Relaxed structures from a DFT study of a free-standing (111) film of 5 cation layers cut from polar orthorhombic (Pca21) Hf0.5Zr0.5O2; polar axis c, Hf and Zr in alternate planes, with 2 × (O replaced by 2 F) on each face per 45 Å² cell

They can include metastable forms, forms that only their symmetry keeps from distorting, and reference structures, such as a clean host or a free molecule. Many lattices were held, and may come from another functional. Learned potentials proposed many of the starting structures, and made any amorphous part.

A film (8 F, 10 Hf, 36 O and 10 Zr atoms), relaxed in r2SCAN+rVV10:
64
Lattice="7.1419 0 0 3.5415 6.3552 0 0 0 30.1" pbc="T T F"
F 3.392 4.623 7.001
F 6.455 4.808 7.514
F 1.084 0.24 8.219
F 8.756 6.071 8.231
O 3.678 2.532 8.609
Zr 3.525 4.784 8.889
O 6.978 2.519 9.028
Zr 1.887 1.794 9.265
Hf 7.103 4.644 9.308
Hf 5.279 1.471 9.371
O 9.002 3.879 9.749
O 3.415 0.287 9.934
O 5.182 4.425 9.997
O 6.561 0.085 10.323
O 1.63 1.603 11.235
O 4.769 2.033 11.221
O 7.223 4.559 11.54
Zr 3.489 0.472 12.098
Zr 5.376 3.742 12.183
O 3.374 4.484 12.158
Hf 7.132 0.263 12.293
Hf 8.815 3.433 12.324
O 6.967 2.275 12.89
O 5.39 5.823 12.855
O 5.204 0.051 13.009
O 2.946 2.078 13.341
O 5.148 3.532 14.221
O 8.269 4.038 14.168
O 7.219 0.204 14.525
O 3.38 0.123 15.112
Zr 7.031 2.457 15.053
Zr 8.925 5.713 15.191
Hf 3.572 2.265 15.311
Hf 5.219 5.391 15.26
O 5.406 1.447 15.863
O 3.36 4.267 15.874
O 1.611 2.059 15.976
O 6.508 4.072 16.309
O 4.672 6.017 17.119
O 8.708 5.546 17.222
O 3.626 2.209 17.494
Zr 1.772 1.355 18.11
O 6.923 2.106 18.089
Zr 3.451 4.436 18.059
Hf 5.207 1.062 18.256
Hf 7.112 4.24 18.285
O 8.936 3.428 18.79
O 6.89 6.257 18.792
O 5.177 4.03 18.97
O 10.072 6.093 19.274
O 4.603 1.646 20.125
O 1.634 1.144 20.161
O 7.241 4.309 20.533
Zr 3.376 0.062 20.915
O 3.265 4.112 21.03
Hf 3.539 6.294 21.159
Hf 8.714 3.013 21.305
Zr 5.31 3.35 21.259
O 6.874 1.905 21.586
O 5.291 5.495 21.739
F 8.748 6.131 21.949
F 2.874 1.595 22.26
F 4.943 3.116 23.099
F 8.372 3.67 23.05

A film (8 F, 10 Hf, 36 O and 10 Zr atoms), relaxed in r2SCAN+rVV10:
64
Lattice="7.1419 0 0 3.5415 6.3552 0 0 0 29.4" pbc="T T F"
F 8.391 3.44 7.021
F 5.775 4.665 7.09
F 8.819 5.937 7.446
F 0.82 0.372 7.478
O 3.768 2.685 7.825
Zr 3.642 4.805 8.318
Zr 1.892 1.924 8.449
Hf 7.178 4.586 8.567
Hf 5.243 1.404 8.662
O 6.858 2.573 8.704
O 3.411 0.298 9.019
O 9.151 3.865 9.298
O 5.134 4.646 9.484
O 6.46 0.015 9.63
O 1.632 1.516 10.427
O 4.643 2.078 10.435
O 7.249 4.614 10.735
Zr 3.478 0.456 11.31
Hf 8.847 3.399 11.516
Zr 5.407 3.727 11.469
Hf 7.168 0.245 11.584
O 3.388 4.5 11.576
O 6.975 2.288 12.082
O 5.44 5.797 12.172
O 5.197 0.139 12.256
O 2.9 2.043 12.583
O 8.226 4.073 13.355
O 5.154 3.497 13.477
O 7.23 0.232 13.763
Zr 7.047 2.467 14.293
O 3.388 0.136 14.376
Zr 8.915 5.719 14.404
Hf 5.238 5.39 14.486
Hf 3.567 2.248 14.553
O 5.417 1.453 15.111
O 3.365 4.279 15.084
O 1.613 2.104 15.228
O 6.517 4.079 15.54
O 4.727 6.037 16.34
O 8.689 5.562 16.443
O 3.613 2.178 16.747
Zr 3.459 4.438 17.231
O 6.926 2.123 17.307
Zr 1.742 1.364 17.421
Hf 5.218 1.059 17.475
Hf 7.098 4.252 17.519
O 8.947 3.482 18.01
O 6.922 6.25 18.149
O 5.158 4.023 18.159
O 10.176 6.101 18.439
O 4.782 1.628 19.394
O 1.553 1.296 19.466
O 7.15 4.081 19.77
O 3.354 4.059 20.201
Zr 3.493 0.035 20.264
Hf 3.479 6.196 20.363
Zr 5.283 3.366 20.477
Hf 8.79 3.109 20.567
O 5.296 5.495 20.933
O 8.765 5.846 21.023
F 6.89 1.786 21.101
F 3.001 1.651 21.475
F 5.073 3.126 22.343
F 8.383 3.447 22.379

A film (8 F, 10 Hf, 36 O and 10 Zr atoms), relaxed in r2SCAN+rVV10:
64
Lattice="7.1419 0 0 3.5415 6.3552 0 0 0 29.3" pbc="T T F"
F 8.396 3.43 6.995
F 5.781 4.656 7.063
F 8.824 5.926 7.421
F 0.823 0.362 7.455
O 3.773 2.676 7.8
Zr 3.644 4.796 8.292
Zr 1.896 1.915 8.423
Hf 7.182 4.578 8.54
Hf 5.247 1.395 8.637
O 6.862 2.564 8.676
O 3.414 0.29 8.991
O 9.156 3.855 9.273
O 5.137 4.638 9.458
O 6.46 0.005 9.606
O 1.634 1.506 10.401
O 4.646 2.07 10.409
O 7.253 4.604 10.707
Zr 3.482 0.446 11.283
Zr 5.412 3.72 11.439
Hf 8.851 3.388 11.492
Hf 7.17 0.234 11.562
O 3.392 4.49 11.552
O 6.977 2.28 12.055
O 5.447 5.786 12.15
O 5.197 0.13 12.235
O 2.903 2.031 12.557
O 8.225 4.064 13.33
O 5.159 3.485 13.452
O 7.235 0.223 13.734
Zr 7.046 2.458 14.261
O 3.385 0.127 14.386
Zr 8.925 5.701 14.391
Hf 3.587 2.249 14.523
Hf 5.233 5.375 14.472
O 5.429 1.435 15.086
O 3.366 4.268 15.06
O 1.619 2.092 15.193
O 6.512 4.063 15.522
O 4.666 6.026 16.318
O 8.719 5.529 16.426
O 3.641 2.215 16.696
Zr 1.785 1.355 17.316
O 6.935 2.107 17.311
Zr 3.46 4.435 17.259
Hf 5.221 1.054 17.453
Hf 7.126 4.236 17.499
O 8.952 3.424 18.007
O 6.902 6.258 17.99
O 5.185 4.043 18.175
O 10.076 6.087 18.48
O 4.611 1.649 19.323
O 1.644 1.138 19.364
O 7.252 4.311 19.735
Zr 3.388 0.064 20.119
O 3.276 4.113 20.244
Hf 3.55 6.292 20.363
Hf 8.725 3.012 20.504
Zr 5.32 3.349 20.465
O 6.884 1.904 20.786
O 5.304 5.495 20.944
F 8.758 6.135 21.154
F 2.884 1.596 21.464
F 8.375 3.672 22.247
F 4.956 3.113 22.305
